Relaxed structures from a DFT study of interstitial C near the interface of SiO2 on 4H-SiC(1-100)

They can include metastable forms and reference structures, such as a clean host or a free molecule. Learned potentials proposed many of the starting structures, and made any amorphous part.

A periodic cell (C81H4O69Si112, charge -2), relaxed in r2SCAN:
266
Lattice="12.3112 0 0 0 10.0772 0 -0.1149 0.7693 25.09" pbc="T T T"
Si 7.622 5.17 0.172
Si 4.537 5.271 0.164
C 7.756 7.073 0.22
C 4.613 7.186 0.159
H 3.049 10.016 0.17
Si 10.756 5.144 0.332
Si 1.489 5.29 0.314
C 1.503 7.178 0.269
C 10.74 7.035 0.377
C 6.083 4.568 1.041
Si 6.106 2.685 1.132
Si 3.038 2.775 1.107
C 9.159 4.537 1.104
Si 3.07 7.755 1.144
Si 6.168 7.765 1.068
Si -0.006 2.648 1.153
Si 9.193 2.693 1.218
C -0.005 4.531 1.158
C 3.047 4.668 1.172
Si 9.218 7.752 1.21
Si 12.285 7.756 1.189
C 3.055 9.623 1.196
C 6.177 9.648 1.157
C 9.201 9.647 1.173
C 12.243 9.635 1.19
Si 1.511 0.187 2.039
Si 4.604 0.196 2.023
C 1.541 2.08 2.016
C 4.561 2.093 1.992
Si 7.675 0.181 2.088
Si 10.732 0.179 2.094
C 7.644 2.078 2.058
C 10.752 2.074 2.059
Si -0.014 5.191 2.938
Si 3.063 5.238 2.939
Si 6.125 5.205 2.869
Si 9.193 5.201 2.904
C -0.014 7.091 2.937
C 3.073 7.125 2.918
C 6.161 7.105 2.854
C 9.218 7.096 2.949
Si 1.532 2.694 3.808
Si 4.585 2.696 3.793
Si 7.665 2.692 3.824
Si 10.756 2.69 3.827
C 1.53 4.583 3.819
C 4.602 4.586 3.792
C 7.659 4.579 3.784
C 10.743 4.577 3.796
Si 1.53 7.734 3.82
Si 4.619 7.739 3.788
Si 7.677 7.722 3.815
Si 10.762 7.719 3.837
C 1.518 9.622 3.81
C 4.61 9.628 3.797
C 7.682 9.611 3.838
C 10.751 9.608 3.844
Si -0.013 0.168 4.717
Si 3.065 0.17 4.698
Si 6.139 0.171 4.709
Si 9.219 0.165 4.731
C -0.011 2.065 4.691
C 3.061 2.066 4.69
C 6.125 2.065 4.678
C 9.215 2.062 4.701
Si 1.533 5.207 5.599
Si 4.611 5.209 5.579
Si 7.679 5.206 5.577
Si 10.76 5.206 5.583
C 1.534 7.102 5.589
C 4.618 7.106 5.562
C 7.686 7.098 5.579
C 10.768 7.097 5.597
C 6.142 4.571 6.447
Si -0.009 2.685 6.473
Si 3.067 2.687 6.473
Si 6.143 2.684 6.458
Si 9.227 2.683 6.483
C -0.011 4.574 6.462
C 3.075 4.577 6.478
C 9.228 4.572 6.452
Si -0.006 7.722 6.493
Si 3.079 7.723 6.477
Si 6.153 7.724 6.474
Si 9.228 7.722 6.487
C -0.006 9.61 6.482
C 3.068 9.613 6.468
C 6.149 9.612 6.47
C 9.232 9.609 6.49
C 4.61 2.059 7.327
C 7.681 2.055 7.336
C 1.522 2.059 7.35
C 10.776 2.059 7.368
Si 1.53 10.241 7.375
Si 4.611 10.241 7.361
Si 7.69 10.238 7.372
Si 10.773 10.239 7.389
Si -0.006 5.199 8.247
Si 6.151 5.197 8.23
Si 9.239 5.201 8.24
C 3.083 7.096 8.247
C 6.163 7.09 8.228
C 9.236 7.094 8.247
Si 3.09 5.201 8.278
C -0.006 7.092 8.261
Si 1.523 2.674 9.133
Si 4.634 2.687 9.1
Si 7.687 2.679 9.118
C 1.524 4.564 9.132
C 7.695 4.567 9.065
C 10.782 4.567 9.133
Si 1.54 7.718 9.144
Si 4.64 7.707 9.137
Si 7.695 7.716 9.149
C 1.531 9.607 9.148
C 4.622 9.596 9.117
C 7.7 9.598 9.127
Si 10.78 2.676 9.165
C 4.638 4.573 9.154
Si 10.759 7.717 9.168
C 10.788 9.604 9.155
C 3.086 2.026 9.926
C 9.226 2.015 9.969
C 6.147 2.054 9.975
Si 3.092 10.204 10.021
Si 9.237 10.221 10.04
Si 6.163 10.254 10.004
C 0.017 2.069 10.095
Si 0.003 10.24 10.081
Si 7.685 5.199 10.833
Si 1.526 5.21 10.911
Si 10.783 5.211 10.924
C 1.543 7.101 10.912
C 4.671 7.087 10.898
C 7.694 7.103 10.911
Si 4.724 5.189 11
C 10.743 7.106 10.952
Si 3.085 2.679 11.637
C 9.231 4.473 11.611
Si 9.241 2.614 11.74
C 3.073 4.568 11.737
C 6.168 9.67 11.743
Si 6.132 2.676 11.773
C 6.287 4.52 11.839
Si -0.014 7.729 11.787
Si 3.136 7.671 11.771
Si 6.168 7.792 11.811
C 3.103 9.544 11.804
C 9.252 9.644 11.817
Si 0.018 2.724 11.926
C -0.015 4.619 11.901
Si 9.19 7.761 11.873
C 0.009 9.592 11.873
C 4.556 2.072 12.626
C 1.65 2.016 12.661
C 10.767 2.046 12.679
C 7.664 2.064 12.682
Si 1.593 10.19 12.696
Si 4.641 10.251 12.664
Si 7.683 10.208 12.765
Si 10.77 10.251 12.766
O 9.106 4.732 13.032
O 3.239 6.912 13.232
O -0.06 7.079 13.292
Si 2.989 5.313 13.447
O 9.001 7.413 13.442
O 6.189 7.52 13.394
Si 7.555 4.522 13.605
Si 0.065 5.48 13.599
H 10.65 2.442 13.697
O 7.466 2.872 13.915
O 2.158 2.451 13.98
H 4.658 9.803 14.07
Si 3.803 2.759 14.164
O 1.547 5.202 14.174
O 7.662 9.415 14.153
O 1.716 9.694 14.241
O 3.975 4.382 14.328
O 10.826 9.824 14.347
Si 7.582 7.589 14.411
O 11.368 5.091 14.8
C 7.392 5.751 14.805
O 6.045 5.547 15.34
O 4.242 2.161 15.587
Si 1.692 9.023 15.707
O 2.772 7.8 15.843
Si 11.117 9.436 15.89
O 0.166 8.536 15.982
O 7.447 7.983 16.082
Si 11.195 4.74 16.363
O 10.886 3.152 16.501
O 9.878 8.741 16.614
O 11.454 0.668 16.776
O 2.11 10.15 16.821
Si 5.875 5.319 16.891
Si 4.051 2.943 16.995
O 2.776 3.953 16.976
O 9.98 5.532 17.046
Si 3.779 7.664 17.119
O 0.287 5.008 17.183
O 5.295 3.866 17.348
O 4.835 6.496 17.291
Si 8.412 8.45 17.258
O 4.425 9.163 17.366
Si 11.595 2.077 17.475
O 0.824 2.5 17.735
O 7.237 5.317 17.715
Si 1.408 4.012 17.808
Si 3.342 10.291 17.876
O 3.876 1.723 18.048
O 7.748 9.768 18.018
Si 8.746 5.647 18.091
O 8.68 7.263 18.403
O 2.784 7.415 18.39
O 10.957 2.139 18.96
O 9.029 4.47 19.229
O 1.768 4.407 19.343
O 2.933 9.826 19.392
Si 7.986 10.3 19.535
Si 3.139 8.245 19.725
O 9.556 9.873 19.684
O 7.879 1.885 19.821
O 4.684 7.967 20.153
Si 8.579 3.339 20.331
Si 11.249 2.204 20.549
O 11.631 8.201 20.454
O 6.962 9.405 20.507
Si 1.188 4.384 20.847
O 2.033 7.758 20.767
Si 10.624 9.446 20.802
O 0.187 3.124 20.993
Si 6.031 8.151 21.037
O 11.519 0.695 21.096
O 0.367 5.775 21.084
O 9.894 2.845 21.159
O 6.84 6.736 21.189
Si 0.531 7.383 21.193
O 7.743 4.254 21.423
O 2.426 4.176 21.917
O 9.611 9.079 22.001
Si 7.73 5.728 22.121
O 9.169 6.513 22.31
O 5.454 8.352 22.533
O 0.496 7.87 22.724
Si 9.308 7.951 23.078
O 2.91 8.959 23.146
Si 2.742 4.518 23.468
Si 4.454 8.93 23.631
O 4.097 5.423 23.737
O 7.271 5.528 23.684
Si 1.386 8.787 23.691
O 0.776 10.312 23.697
O 4.949 10.498 23.75
O 7.645 0.901 23.854
O 10.5 0.881 23.892
O 1.463 5.433 23.897
O 7.932 8.272 23.918
H 10.696 5.522 24.002
O 10.577 8.159 24.064
O 2.862 3.266 24.542
Si 11.985 1.042 24.569
Si 6.171 1.11 24.555
Si 9.07 1.202 24.598
O 5.964 2.722 24.739
O -0.084 2.66 24.758
O 9.079 2.825 24.805

A periodic cell (C81H4O69Si112, charge -1, net moment 1 μB), relaxed in r2SCAN:
266
Lattice="12.3112 0 0 0 10.0772 0 -0.1149 0.7693 25.09" pbc="T T T"
C 4.603 7.203 0.148
Si 7.626 5.171 0.189
Si 4.528 5.29 0.181
C 7.764 7.077 0.191
C 1.484 7.191 0.222
H 3.028 10.046 0.17
Si 1.476 5.3 0.313
Si 10.745 5.151 0.356
C 10.744 7.043 0.372
Si 6.16 7.785 1.047
Si 6.09 2.705 1.14
Si 3.023 2.795 1.137
C 6.073 4.59 1.054
C 9.149 4.552 1.134
Si 3.049 7.776 1.121
Si 9.179 2.708 1.229
Si 12.289 2.66 1.159
C 12.296 4.546 1.174
C 3.03 4.689 1.187
Si 9.209 7.77 1.191
Si 12.278 7.771 1.182
C 3.035 9.645 1.193
C 12.227 9.649 1.189
C 6.161 9.669 1.156
C 9.185 9.666 1.176
Si 1.49 0.208 2.042
Si 4.585 0.217 2.022
C 1.519 2.1 2.034
C 4.547 2.116 2.01
Si 7.657 0.203 2.091
Si 10.715 0.199 2.096
C 7.626 2.1 2.069
C 10.736 2.094 2.074
C 6.138 7.133 2.847
Si 6.1 5.234 2.878
Si 9.169 5.228 2.92
Si 12.268 5.216 2.948
C 9.193 7.125 2.941
C 12.272 7.117 2.939
C 3.039 7.156 2.911
Si 3.031 5.268 2.951
Si 1.496 2.724 3.821
Si 4.559 2.728 3.805
Si 7.638 2.724 3.835
Si 10.726 2.721 3.841
C 1.491 4.614 3.835
C 4.573 4.619 3.804
C 7.632 4.612 3.802
C 10.712 4.608 3.818
Si 10.73 7.749 3.836
Si 1.496 7.766 3.823
Si 4.589 7.771 3.781
Si 7.65 7.753 3.812
C 7.654 9.642 3.844
C 1.484 9.654 3.818
C 4.582 9.659 3.801
C 10.719 9.639 3.851
Si 3.031 0.204 4.698
Si 6.11 0.206 4.712
Si 9.186 0.2 4.74
Si 12.261 0.204 4.725
C 3.028 2.099 4.698
C 6.099 2.1 4.696
C 9.184 2.099 4.724
C 12.263 2.102 4.715
Si 1.472 5.247 5.609
Si 4.566 5.248 5.585
Si 7.639 5.246 5.59
Si 10.711 5.245 5.604
C 1.483 7.142 5.599
C 4.575 7.146 5.566
C 7.644 7.139 5.587
C 10.716 7.136 5.604
Si 3.016 2.728 6.475
Si 6.102 2.727 6.472
Si 9.183 2.728 6.508
Si 12.248 2.73 6.497
C 3.013 4.617 6.465
C 6.103 4.616 6.464
C 9.18 4.617 6.49
C 12.237 4.619 6.503
Si 3.03 7.767 6.477
Si 6.109 7.767 6.478
Si 9.179 7.764 6.499
Si 12.248 7.764 6.499
C 3.022 9.656 6.472
C 6.11 9.655 6.479
C 9.187 9.654 6.507
C 12.252 9.653 6.494
C 4.563 2.102 7.33
C 1.47 2.105 7.362
C 7.637 2.105 7.372
C 10.721 2.112 7.412
Si 1.478 10.288 7.375
Si 4.565 10.287 7.353
Si 7.645 10.286 7.386
Si 10.723 10.289 7.406
Si 2.998 5.249 8.244
Si 6.094 5.253 8.239
C 6.11 7.146 8.246
Si 9.176 5.25 8.283
Si 12.222 5.25 8.302
C 3.022 7.145 8.251
C 9.172 7.144 8.274
C 12.228 7.143 8.273
Si 1.455 2.729 9.142
Si 4.558 2.734 9.093
C 4.54 4.621 9.077
C 7.634 4.624 9.124
Si 1.468 7.767 9.138
Si 4.578 7.773 9.142
C 1.467 9.657 9.143
C 4.566 9.654 9.111
Si 7.628 2.736 9.155
Si 10.715 2.74 9.216
C 1.452 4.615 9.151
C 10.686 4.63 9.241
Si 7.636 7.77 9.172
Si 10.695 7.769 9.191
C 7.651 9.657 9.156
C 10.723 9.662 9.181
C 3.017 2.085 9.927
C 6.077 2.093 9.99
Si 3.026 10.27 9.997
Si 6.095 10.294 10.005
C 9.158 2.114 10.061
C 12.262 2.12 10.121
Si 9.187 10.304 10.067
Si 12.258 10.293 10.091
Si 4.513 5.265 10.844
Si 1.454 5.255 10.945
Si 7.595 5.265 10.895
C 1.457 7.15 10.888
C 4.602 7.163 10.913
C 7.633 7.162 10.963
C 10.671 7.169 10.993
Si 10.67 5.276 11.08
Si 2.994 2.742 11.644
C 6.03 4.571 11.627
C 3.006 4.618 11.745
Si 3.03 7.747 11.746
C 3.037 9.611 11.749
Si 5.998 2.716 11.766
Si 12.248 7.77 11.808
C 6.105 9.717 11.772
C 9.194 9.721 11.85
Si 9.155 2.724 11.854
C 9.053 4.596 11.9
C 12.235 4.665 11.95
Si 6.126 7.839 11.868
Si 9.149 7.844 11.875
C -0.054 9.632 11.879
Si -0.053 2.77 11.952
C 4.445 2.11 12.638
Si 4.54 10.3 12.644
C 1.555 2.032 12.663
C 10.693 2.1 12.747
C 7.551 2.175 12.71
Si 1.543 10.209 12.675
Si 7.623 10.377 12.687
Si 10.747 10.301 12.812
C 5.968 4.976 13.042
O 3.009 7.082 13.209
O 12.216 7.115 13.307
O 8.773 4.855 13.352
O 4.956 5.781 13.358
Si 3.226 5.418 13.491
O 9.012 7.581 13.51
O 6.439 7.677 13.502
Si 0.178 5.531 13.632
H 10.65 2.491 13.774
O 2.008 2.389 14.012
H 4.571 9.795 14.031
O 7.426 2.73 14.072
Si 7.313 4.404 14.11
O 1.666 5.283 14.126
Si 3.635 2.684 14.216
O 1.761 9.631 14.182
O 7.702 9.811 14.223
Si 7.732 8.181 14.348
O 10.883 9.808 14.383
O 3.761 4.235 14.583
O 11.509 5.115 14.862
O 4.174 1.91 15.515
Si 1.888 8.875 15.607
O 2.914 7.599 15.737
O 7.749 7.821 15.925
Si 11.302 9.36 15.891
O 0.346 8.453 15.954
Si 6.352 4.94 16.248
O 5.276 6.205 16.349
Si 11.53 4.651 16.401
O 11.189 3.063 16.459
O 10.068 8.638 16.633
O 2.467 9.975 16.666
O 11.645 0.561 16.81
Si 4.168 7.321 16.758
Si 4.382 2.672 16.928
O 5.709 3.579 16.898
O 4.8 8.826 17.034
O 0.677 4.847 17.125
O 7.639 5.156 17.182
O 10.355 5.405 17.218
Si 8.604 8.316 17.242
O 3.197 3.71 17.299
Si 11.838 1.982 17.472
Si 3.775 9.977 17.634
O 1.081 2.338 17.744
O 4.425 1.365 17.909
Si 1.711 3.83 17.878
Si 8.951 5.479 18.02
O 7.847 9.592 17.963
O 3.46 6.894 18.172
O 8.758 7.088 18.331
O 11.143 2.11 18.926
O 3.296 9.421 19.085
O 8.971 4.333 19.191
O 1.87 4.281 19.421
Si 3.426 7.854 19.481
Si 8.066 10.167 19.495
O 9.645 9.774 19.617
O 7.933 1.751 19.787
O 4.872 7.663 20.172
Si 8.619 3.204 20.33
O 11.743 8.111 20.303
O 2.131 7.489 20.367
Si 11.347 2.108 20.531
O 7.055 9.273 20.465
Si 10.732 9.33 20.722
Si 1.239 4.299 20.895
Si 0.666 7.297 21.021
O 11.608 10.663 21.038
O 9.96 2.715 21.101
O 0.244 3.035 21.058
O 0.412 5.694 21.075
Si 6.152 8.027 21.075
O 6.99 6.647 21.266
O 7.847 4.136 21.46
O 9.73 8.93 21.919
O 2.468 4.121 21.969
Si 7.85 5.608 22.177
O 9.286 6.391 22.372
O 0.678 7.901 22.512
O 5.517 8.34 22.529
Si 9.411 7.872 23.063
O 2.947 8.978 23.105
Si 2.752 4.506 23.508
Si 1.411 8.794 23.623
Si 4.485 8.931 23.602
O 7.334 5.447 23.72
O 0.759 10.302 23.676
O 4.97 10.5 23.727
O 4.099 5.423 23.763
O 7.641 0.909 23.856
O 10.486 0.874 23.884
O 1.461 5.42 23.907
O 8.03 8.238 23.888
H 10.689 5.493 24.041
O 10.686 8.123 24.041
Si 11.977 1.04 24.56
Si 6.166 1.129 24.554
Si 9.065 1.216 24.6
O 2.861 3.262 24.583
O 5.951 2.738 24.747
O -0.1 2.661 24.766
O 9.075 2.838 24.814

A periodic cell (C81H4O69Si112, charge -1, net moment 1 μB), relaxed in r2SCAN:
266
Lattice="12.3112 0 0 0 10.0772 0 -0.1149 0.7693 25.09" pbc="T T T"
Si 7.626 5.17 0.18
Si 4.535 5.275 0.161
C 7.763 7.074 0.207
C 1.496 7.181 0.245
C 4.608 7.189 0.153
H 3.04 10.023 0.167
Si 10.755 5.142 0.339
Si 1.486 5.29 0.302
C 10.745 7.033 0.378
C 6.08 4.573 1.041
Si 6.102 2.689 1.128
Si 3.033 2.779 1.103
C 9.158 4.537 1.113
Si 3.062 7.758 1.131
Si 6.166 7.769 1.054
Si 12.301 2.648 1.15
Si 9.19 2.693 1.216
C -0.004 4.532 1.159
C 3.041 4.672 1.167
Si 9.217 7.756 1.201
Si 12.285 7.757 1.184
C 3.048 9.626 1.191
C 9.197 9.65 1.171
C 12.238 9.636 1.187
C 6.172 9.652 1.152
Si 1.504 0.19 2.035
Si 4.598 0.199 2.015
C 1.536 2.082 2.016
C 4.555 2.097 1.989
Si 7.67 0.185 2.083
Si 10.728 0.182 2.09
C 7.639 2.081 2.056
C 10.749 2.076 2.06
C 6.153 7.11 2.846
Si 3.053 5.242 2.933
Si 6.115 5.21 2.865
Si 9.187 5.205 2.905
Si 12.291 5.194 2.935
C 3.06 7.13 2.911
C 9.212 7.101 2.944
C 12.292 7.095 2.936
Si 1.522 2.698 3.805
Si 4.576 2.701 3.787
Si 7.657 2.696 3.82
Si 10.749 2.694 3.825
C 1.52 4.587 3.822
C 4.59 4.591 3.788
C 7.65 4.584 3.784
C 10.737 4.582 3.797
Si 1.519 7.739 3.817
Si 4.608 7.745 3.777
Si 7.669 7.727 3.807
Si 10.754 7.723 3.831
C 1.506 9.627 3.811
C 4.6 9.633 3.793
C 7.674 9.615 3.836
C 10.742 9.612 3.844
Si 3.053 0.176 4.693
Si 6.129 0.177 4.701
Si 9.209 0.17 4.728
Si 12.286 0.174 4.717
C -0.02 2.071 4.697
C 3.051 2.072 4.689
C 6.116 2.07 4.676
C 9.207 2.067 4.702
Si 1.516 5.215 5.599
Si 4.592 5.216 5.569
Si 7.665 5.213 5.571
Si 10.748 5.212 5.579
C 1.516 7.109 5.591
C 4.601 7.113 5.557
C 7.672 7.105 5.577
C 10.753 7.103 5.596
C 6.122 4.577 6.438
Si -0.025 2.692 6.477
Si 3.05 2.694 6.468
Si 6.128 2.69 6.45
Si 9.216 2.689 6.481
C -0.028 4.582 6.471
C 3.058 4.584 6.479
C 9.215 4.578 6.451
Si -0.025 7.729 6.495
Si 3.06 7.731 6.47
Si 6.136 7.732 6.463
Si 9.214 7.728 6.482
C -0.025 9.617 6.489
C 3.051 9.62 6.467
C 6.134 9.619 6.468
C 9.218 9.616 6.492
C 4.594 2.066 7.323
C 7.668 2.06 7.333
C 1.506 2.068 7.356
C 10.76 2.068 7.381
Si 1.513 10.25 7.374
Si 4.593 10.248 7.352
Si 7.676 10.245 7.367
Si 10.755 10.247 7.396
Si 6.126 5.207 8.21
Si 9.224 5.209 8.232
C 3.058 7.105 8.245
C 6.143 7.1 8.222
C 9.218 7.102 8.248
Si -0.031 5.208 8.256
Si 3.062 5.21 8.272
C -0.033 7.102 8.271
C 7.668 4.57 9.035
Si 1.501 2.685 9.137
Si 4.606 2.693 9.087
Si 7.672 2.683 9.108
C 1.5 4.575 9.142
C 4.614 4.58 9.148
Si 1.515 7.729 9.144
Si 4.615 7.719 9.12
Si 7.677 7.727 9.137
C 1.509 9.618 9.15
C 4.599 9.606 9.112
C 7.68 9.609 9.13
Si 10.761 2.686 9.178
C 10.755 4.579 9.154
Si 10.734 7.726 9.182
C 10.761 9.614 9.173
C 3.066 2.041 9.932
C 9.203 2.029 9.991
C 6.123 2.058 9.958
Si 3.069 10.219 10.013
Si 6.139 10.257 9.996
C -0.001 2.081 10.113
Si 9.21 10.231 10.059
Si -0.018 10.252 10.088
Si 7.674 5.209 10.774
Si 1.495 5.224 10.919
C 1.514 7.115 10.918
C 4.64 7.102 10.885
C 7.674 7.108 10.901
Si 4.674 5.211 10.967
Si 10.752 5.223 10.952
C 10.71 7.12 10.981
Si 3.064 2.696 11.643
C 9.179 4.485 11.615
Si 6.106 2.652 11.736
C 3.05 4.585 11.743
C 6.138 9.678 11.745
Si 9.215 2.625 11.764
C 6.255 4.526 11.787
Si -0.037 7.742 11.805
Si 3.106 7.694 11.761
Si 6.143 7.801 11.774
C 3.078 9.566 11.796
Si 0.001 2.741 11.946
C -0.04 4.634 11.926
Si 9.15 7.766 11.903
C -0.012 9.61 11.882
C 9.212 9.653 11.854
C 4.545 2.095 12.626
C 1.645 2.046 12.686
C 7.622 2.075 12.691
C 10.745 2.059 12.701
Si 1.575 10.217 12.697
Si 4.608 10.268 12.661
Si 7.635 10.212 12.796
Si 10.75 10.261 12.78
O 8.86 4.867 12.979
O 3.222 6.941 13.225
O 12.236 7.09 13.312
Si 7.284 4.54 13.425
Si 2.977 5.345 13.45
O 6.186 7.473 13.351
O 8.919 7.437 13.484
Si 0.049 5.492 13.632
H 10.635 2.447 13.724
O 7.341 2.926 13.884
O 2.189 2.504 13.994
H 4.625 9.818 14.068
Si 3.834 2.823 14.172
O 1.542 5.217 14.194
O 7.539 9.421 14.197
O 1.715 9.718 14.232
O 4.044 4.465 14.309
Si 7.514 7.63 14.441
O 10.811 9.812 14.353
C 7.155 5.74 14.74
O 11.326 5.106 14.823
O 4.309 2.284 15.608
Si 1.715 9.023 15.683
O 2.79 7.799 15.787
O 6.99 5.007 15.892
Si 11.165 9.443 15.887
O 0.199 8.525 15.965
O 7.605 7.871 16.121
Si 11.097 4.735 16.387
O 10.845 3.137 16.509
O 11.523 0.683 16.74
O 5.026 6.52 16.731
O 9.958 8.752 16.657
O 2.154 10.139 16.792
Si 4.034 2.995 17.043
O 2.749 3.993 16.973
O 9.774 5.444 17.001
Si 3.912 7.647 16.955
Si 6.013 5.296 17.126
O 0.185 5.026 17.223
O 4.505 9.161 17.232
Si 8.518 8.431 17.313
Si 11.602 2.08 17.471
O 5.237 3.937 17.529
O 0.823 2.532 17.705
Si 1.368 4.053 17.802
Si 3.411 10.255 17.814
O 3.878 1.709 18.024
O 7.785 9.729 18.032
Si 8.715 5.65 18.245
O 7.083 5.521 18.302
O 3.098 7.231 18.302
O 8.828 7.275 18.471
O 10.985 2.105 18.962
O 1.756 4.43 19.332
O 9.109 4.414 19.267
O 3.028 9.693 19.297
Si 3.265 8.12 19.644
Si 8.032 10.275 19.553
O 9.605 9.863 19.675
O 7.914 1.858 19.834
O 4.791 7.902 20.143
Si 8.625 3.291 20.375
O 11.691 8.174 20.374
O 7.023 9.382 20.53
Si 11.292 2.158 20.553
O 2.089 7.631 20.612
Si 1.196 4.373 20.847
Si 10.686 9.404 20.773
O 0.223 3.092 20.982
O 11.583 0.649 21.082
O 0.361 5.751 21.092
Si 0.585 7.356 21.123
Si 6.102 8.124 21.068
O 9.937 2.777 21.188
O 6.917 6.721 21.232
O 7.794 4.218 21.452
O 2.441 4.174 21.909
O 9.68 9.013 21.969
Si 7.785 5.692 22.153
O 9.23 6.461 22.344
O 5.482 8.343 22.541
O 0.562 7.902 22.631
Si 9.365 7.918 23.075
O 2.925 8.959 23.119
Si 2.746 4.517 23.463
Si 4.464 8.93 23.62
O 4.099 5.423 23.735
O 7.295 5.5 23.702
Si 1.399 8.795 23.662
O 0.781 10.316 23.692
O 4.953 10.499 23.74
O 7.645 0.898 23.85
O 10.497 0.872 23.886
O 1.462 5.43 23.887
O 7.986 8.257 23.908
H 10.698 5.507 24.015
O 10.636 8.143 24.058
Si 6.17 1.115 24.549
O 2.859 3.267 24.54
Si 11.984 1.04 24.563
Si 9.07 1.202 24.593
O 5.963 2.725 24.736
O -0.091 2.659 24.757
O 9.08 2.825 24.803
